Relaxed structures: P63/mmc AuSn(10-11) on Fm-3m Cu(110)

3 cells of AuSn(10-11) on 10 of Cu(110), with [11-2-3] along [001]; the film is strained by +3.4% and −0.4% in the plane and −1.7% along its normal. The learned potential PET-MAD placed the film on the substrate, for up to three pairs of terminations. DFT then relaxed up to 6 Å on each side of the interface, with the rest of the substrate held and the rest of the film rigid, and the same atoms of each slab alone.

The interface (24 Au, 100 Cu and 24 Sn atoms), relaxed in r2SCAN+rVV10:
148
Lattice="0 7.1388 0 -12.6197 -3.5694 0 0 0 36" pbc="T T F"
Cu -11.354 -1.787 6.513
Cu -8.83 -1.787 6.513
Cu -11.354 1.783 6.513
Cu -8.83 1.783 6.513
Cu -6.306 1.783 6.513
Cu -3.782 1.783 6.513
Cu -1.258 1.783 6.513
Cu -6.306 5.352 6.513
Cu -3.782 5.352 6.513
Cu -1.258 5.352 6.513
Cu -12.616 -0.002 7.648
Cu -10.092 -0.002 7.648
Cu -7.568 -0.002 7.648
Cu -5.044 -0.002 7.648
Cu -2.52 -0.002 7.648
Cu -12.616 3.568 7.648
Cu -10.092 3.568 7.648
Cu -7.568 3.568 7.648
Cu -5.044 3.568 7.648
Cu -2.52 3.568 7.648
Cu -11.353 -1.784 8.945
Cu -8.829 -1.784 8.945
Cu -11.353 1.785 8.945
Cu -8.829 1.785 8.945
Cu -6.305 1.785 8.945
Cu -3.781 1.785 8.945
Cu -1.257 1.785 8.945
Cu -6.305 5.354 8.945
Cu -3.781 5.354 8.945
Cu -1.257 5.354 8.945
Cu -12.618 -3.569 10.18
Cu -12.618 0 10.18
Cu -10.094 0 10.18
Cu -7.57 0 10.18
Cu -5.046 0 10.18
Cu -2.523 0 10.18
Cu -10.094 3.569 10.18
Cu -7.57 3.569 10.18
Cu -5.046 3.569 10.18
Cu -2.523 3.569 10.18
Cu -11.358 -1.785 11.418
Cu -8.834 -1.785 11.418
Cu -6.31 -1.785 11.418
Cu -11.358 1.785 11.418
Cu -8.834 1.785 11.418
Cu -6.31 1.785 11.418
Cu -3.786 1.785 11.418
Cu -1.262 1.785 11.418
Cu -3.786 5.354 11.418
Cu -1.262 5.354 11.418
Cu -10.097 0.007 12.675
Cu -7.565 -0.004 12.693
Cu -5.049 0 12.697
Cu -2.535 -0.002 12.691
Cu -0.007 -0.002 12.677
Cu -10.097 3.565 12.672
Cu -7.57 3.574 12.69
Cu -5.052 3.574 12.691
Cu -2.532 3.571 12.689
Cu -0.01 3.577 12.669
Cu -11.368 -1.778 13.902
Cu -8.842 -1.774 13.932
Cu -11.367 1.791 13.932
Cu -8.827 1.78 13.941
Cu -6.309 1.788 13.943
Cu -1.275 1.778 13.939
Cu -1.279 5.363 13.943
Cu -6.308 -1.781 13.969
Cu -3.801 1.785 13.951
Cu -3.799 5.353 13.955
Cu -10.099 3.571 15.15
Cu -10.111 0.021 15.182
Cu -7.569 -0.001 15.229
Cu -5.063 -0.005 15.233
Cu -2.54 -0.001 15.222
Cu -0.009 -0.003 15.196
Cu -7.576 3.589 15.203
Cu -5.061 3.575 15.235
Cu -2.538 3.569 15.205
Cu -0.025 3.577 15.155
Cu -11.364 -1.773 16.372
Cu -8.823 -1.75 16.433
Cu -8.857 1.802 16.447
Cu -11.391 1.789 16.474
Cu -6.352 1.783 16.455
Cu -3.789 1.778 16.471
Cu -1.291 1.771 16.458
Cu -3.802 5.361 16.462
Cu -1.28 5.359 16.471
Cu -6.317 -1.775 16.561
Cu -12.578 -0.082 17.588
Cu -10.189 3.641 17.561
Cu -10.124 0.004 17.665
Cu -5.109 0.124 17.719
Cu 0.001 0.051 17.693
Cu -5.103 3.417 17.741
Cu -7.586 3.552 17.698
Cu -2.521 3.556 17.717
Cu -2.534 0.015 17.772
Cu -7.606 0.077 17.773
Au -9.117 2.002 19.138
Au -4.014 5.322 19.077
Au -9.01 -1.842 19.157
Au -0.856 5.244 19.171
Au -1.121 1.802 19.283
Sn -11.447 -0.14 20.026
Sn -6.527 4.403 20.031
Sn -3.609 2.768 20.096
Sn -11.242 3.694 20.15
Au -5.006 0.399 20.313
Sn -7.69 0.24 20.544
Sn -2.304 -0.297 20.744
Au -1.395 3.739 21.638
Au -9.988 1.33 21.857
Au -5.873 2.449 21.969
Sn -9.078 -1.117 23.008
Sn -0.741 1.413 22.999
Au -10.78 3.797 22.998
Sn -4.888 0 23.129
Au -6.437 4.819 23.296
Au -2.211 5.996 23.369
Sn -12.225 1.31 23.532
Sn -3.764 3.647 23.474
Sn -8.172 2.555 23.581
Au -11.409 -1.197 24.811
Au -7.203 -0.007 24.811
Au -2.996 1.183 24.811
Sn -10.546 3.522 26.174
Sn -6.34 4.712 26.174
Sn -2.133 5.902 26.174
Au -12.105 1.114 26.361
Au -7.899 2.303 26.361
Au -3.692 3.493 26.361
Sn -9.468 -0.086 26.54
Sn -5.262 1.104 26.54
Sn -1.055 2.294 26.54
Au -8.614 4.659 27.921
Au -4.407 5.848 27.921
Au -0.2 7.038 27.921
Sn -11.887 1.081 29.222
Sn -7.68 2.27 29.222
Sn -3.474 3.46 29.222
Au -9.322 0.104 29.31
Au -5.116 1.294 29.31
Au -0.909 2.484 29.31
Sn -10.936 -2.292 29.574
Sn -6.729 -1.102 29.574
Sn -2.523 0.088 29.574

The strained slab of P63/mmc AuSn(10-11) alone (24 Au and 24 Sn atoms), relaxed in r2SCAN+rVV10:
48
Lattice="0 7.1388 0 -12.6197 -3.5694 0 0 0 24" pbc="T T F"
Au -8.5 3.722 6.907
Au -4.293 4.912 6.906
Au -0.086 6.102 6.906
Sn -11.745 0.164 7.447
Sn -7.539 1.354 7.448
Sn -3.332 2.544 7.447
Au -9.176 -0.835 7.78
Au -4.969 0.355 7.78
Au -0.762 1.545 7.78
Sn -10.846 4.007 8.16
Sn -6.639 5.197 8.159
Sn -2.432 6.387 8.159
Au -9.981 1.38 9.365
Au -5.774 2.57 9.365
Au -1.568 3.76 9.365
Sn -9.126 -1.038 10.665
Sn -4.919 0.152 10.665
Sn -0.713 1.342 10.665
Au -10.68 3.694 10.933
Au -6.474 4.884 10.933
Au -2.267 6.074 10.933
Sn -12.244 1.291 11.08
Sn -8.038 2.48 11.079
Sn -3.831 3.671 11.08
Au -11.415 -1.123 12.417
Au -7.208 0.067 12.417
Au -3.002 1.257 12.417
Sn -10.552 3.595 13.779
Sn -6.345 4.785 13.779
Sn -2.139 5.975 13.779
Au -12.111 1.187 13.966
Au -7.904 2.377 13.966
Au -3.698 3.567 13.966
Sn -9.474 -0.012 14.145
Sn -5.267 1.177 14.145
Sn -1.06 2.367 14.145
Au -8.619 -2.407 15.526
Au -4.412 -1.217 15.526
Au -0.206 -0.027 15.526
Sn -11.892 1.154 16.827
Sn -7.685 2.344 16.827
Sn -3.479 3.534 16.827
Au -9.328 0.178 16.916
Au -5.121 1.368 16.916
Au -0.915 2.558 16.916
Sn -10.941 -2.218 17.179
Sn -6.735 -1.029 17.179
Sn -2.528 0.161 17.179

The interface (24 Au, 100 Cu and 24 Sn atoms), relaxed in r2SCAN+rVV10:
148
Lattice="0 7.1388 0 -12.6197 -3.5694 0 0 0 38.4" pbc="T T F"
Cu -11.354 -1.787 7.64
Cu -8.83 -1.787 7.64
Cu -11.354 1.783 7.64
Cu -8.83 1.783 7.64
Cu -6.306 1.783 7.64
Cu -3.782 1.783 7.64
Cu -1.258 1.783 7.64
Cu -6.306 5.352 7.64
Cu -3.782 5.352 7.64
Cu -1.258 5.352 7.64
Cu -12.616 -0.002 8.775
Cu -10.092 -0.002 8.775
Cu -7.568 -0.002 8.775
Cu -5.044 -0.002 8.775
Cu -2.52 -0.002 8.775
Cu -12.616 3.568 8.775
Cu -10.092 3.568 8.775
Cu -7.568 3.568 8.775
Cu -5.044 3.568 8.775
Cu -2.52 3.568 8.775
Cu -11.353 -1.784 10.072
Cu -8.829 -1.784 10.072
Cu -11.353 1.785 10.072
Cu -8.829 1.785 10.072
Cu -6.305 1.785 10.072
Cu -3.781 1.785 10.072
Cu -1.257 1.785 10.072
Cu -6.305 5.354 10.072
Cu -3.781 5.354 10.072
Cu -1.257 5.354 10.072
Cu -12.618 -3.569 11.307
Cu -12.618 0 11.307
Cu -10.094 0 11.307
Cu -7.57 0 11.307
Cu -5.046 0 11.307
Cu -2.523 0 11.307
Cu -10.094 3.569 11.307
Cu -7.57 3.569 11.307
Cu -5.046 3.569 11.307
Cu -2.523 3.569 11.307
Cu -11.358 -1.785 12.546
Cu -8.834 -1.785 12.546
Cu -6.31 -1.785 12.546
Cu -11.358 1.785 12.546
Cu -8.834 1.785 12.546
Cu -6.31 1.785 12.546
Cu -3.786 1.785 12.546
Cu -1.262 1.785 12.546
Cu -3.786 5.354 12.546
Cu -1.262 5.354 12.546
Cu -10.093 -0.001 13.804
Cu -7.567 0.006 13.816
Cu -5.049 0.004 13.828
Cu -2.531 -0.001 13.81
Cu -0.003 0.004 13.802
Cu -10.091 3.567 13.809
Cu -7.568 3.567 13.819
Cu -5.051 3.566 13.818
Cu -2.531 3.572 13.813
Cu -0.005 3.569 13.791
Cu -11.359 1.789 15.045
Cu -11.35 -1.786 15.054
Cu -8.831 -1.788 15.07
Cu -6.306 -1.78 15.066
Cu -8.83 1.786 15.072
Cu -6.306 1.782 15.101
Cu -3.793 1.79 15.085
Cu -1.267 1.786 15.061
Cu -3.792 5.354 15.081
Cu -1.273 5.361 15.059
Cu -12.618 0.006 16.269
Cu -10.098 0.017 16.3
Cu -7.571 -0.005 16.34
Cu -2.544 0.023 16.327
Cu 0.001 0.01 16.297
Cu -10.095 3.558 16.323
Cu -7.56 3.56 16.343
Cu -5.057 3.567 16.346
Cu -2.53 3.557 16.335
Cu -5.048 0.005 16.366
Cu -1.286 5.373 17.549
Cu -11.342 -1.779 17.559
Cu -8.852 -1.79 17.569
Cu -11.36 1.806 17.562
Cu -8.785 1.776 17.599
Cu -3.837 1.8 17.626
Cu -1.272 1.778 17.577
Cu -6.301 5.354 17.56
Cu -3.769 5.356 17.605
Cu -6.319 1.749 17.683
Cu -0.031 3.589 18.694
Cu -12.593 -3.538 18.77
Cu -10.072 0.06 18.757
Cu -2.562 0.054 18.834
Cu -10.045 3.512 18.81
Cu -7.563 3.637 18.848
Cu -5.08 3.65 18.836
Cu -7.557 -0.135 18.883
Cu -5.059 -0.072 18.899
Cu -2.545 3.553 18.854
Sn -1.242 5.425 20.308
Au -9.009 -1.789 20.437
Au -1.196 1.704 20.428
Sn -8.408 1.718 20.461
Sn -4.045 1.979 20.501
Sn -6.271 5.223 20.654
Sn -11.454 -0.46 20.884
Au -3.75 -0.762 21.104
Sn -11.309 3.559 21.072
Au -6.224 2.465 22.128
Au -2.232 3.633 22.196
Au -10.297 1.269 22.563
Sn -9.461 -1.267 23.373
Sn -5.337 0.134 23.354
Sn -1.215 1.271 23.389
Au -6.812 4.905 23.535
Au -2.655 5.99 23.689
Au -11.161 3.62 23.8
Sn -8.334 2.512 24.019
Sn -4.325 3.626 23.995
Sn -0.147 4.721 23.98
Au -11.895 -1.29 25.246
Au -7.688 -0.1 25.246
Au -3.482 1.09 25.246
Sn -11.054 3.392 26.556
Sn -6.847 4.582 26.556
Sn -2.641 5.771 26.556
Au -12.606 0.989 26.786
Au -8.4 2.179 26.786
Au -4.193 3.369 26.786
Sn -9.958 -0.194 26.979
Sn -5.752 0.996 26.979
Sn -1.545 2.186 26.979
Au -9.121 4.519 28.259
Au -4.915 5.709 28.259
Au -0.708 6.899 28.259
Sn -12.445 0.718 29.535
Sn -8.239 1.908 29.535
Sn -4.032 3.098 29.535
Au -9.841 -0.393 29.872
Au -5.634 0.797 29.872
Au -1.428 1.987 29.872
Sn -11.463 -2.614 30.137
Sn -7.256 -1.424 30.137
Sn -3.049 -0.234 30.137
Au -10.586 2.151 30.852
Au -6.379 3.341 30.852
Au -2.172 4.531 30.852

The strained slab of P63/mmc AuSn(10-11) alone (24 Au and 24 Sn atoms), relaxed in r2SCAN+rVV10:
48
Lattice="0 7.1388 0 -12.6197 -3.5694 0 0 0 24" pbc="T T F"
Sn -12.332 -0.139 6.828
Sn -8.126 1.051 6.828
Sn -3.92 2.24 6.828
Au -9.764 -1.407 7.083
Au -5.557 -0.218 7.082
Au -1.351 0.972 7.083
Sn -11.412 3.579 7.17
Sn -7.206 4.768 7.17
Sn -2.998 5.958 7.17
Au -10.449 1.206 8.447
Au -6.242 2.396 8.448
Au -2.036 3.585 8.447
Sn -9.569 -1.185 9.826
Sn -5.362 0.004 9.826
Sn -1.155 1.194 9.826
Au -11.15 3.582 10.007
Au -6.944 4.772 10.007
Au -2.737 5.962 10.007
Sn -8.511 2.361 10.204
Sn -4.305 3.551 10.204
Sn -0.098 4.74 10.203
Au -11.846 -1.261 11.568
Au -7.64 -0.071 11.568
Au -3.433 1.119 11.568
Sn -11.005 3.421 12.878
Sn -6.799 4.611 12.878
Sn -2.592 5.8 12.878
Au -12.558 1.018 13.108
Au -8.351 2.208 13.108
Au -4.145 3.398 13.108
Sn -9.91 -0.165 13.301
Sn -5.703 1.025 13.301
Sn -1.497 2.215 13.301
Au -9.073 4.548 14.582
Au -4.866 5.738 14.582
Au -0.659 6.928 14.582
Sn -12.397 0.747 15.857
Sn -8.19 1.937 15.857
Sn -3.984 3.126 15.857
Au -9.792 -0.364 16.194
Au -5.586 0.826 16.194
Au -1.379 2.016 16.194
Sn -11.414 -2.585 16.459
Sn -7.207 -1.395 16.459
Sn -3.001 -0.205 16.459
Au -10.537 2.18 17.174
Au -6.331 3.37 17.174
Au -2.124 4.56 17.174
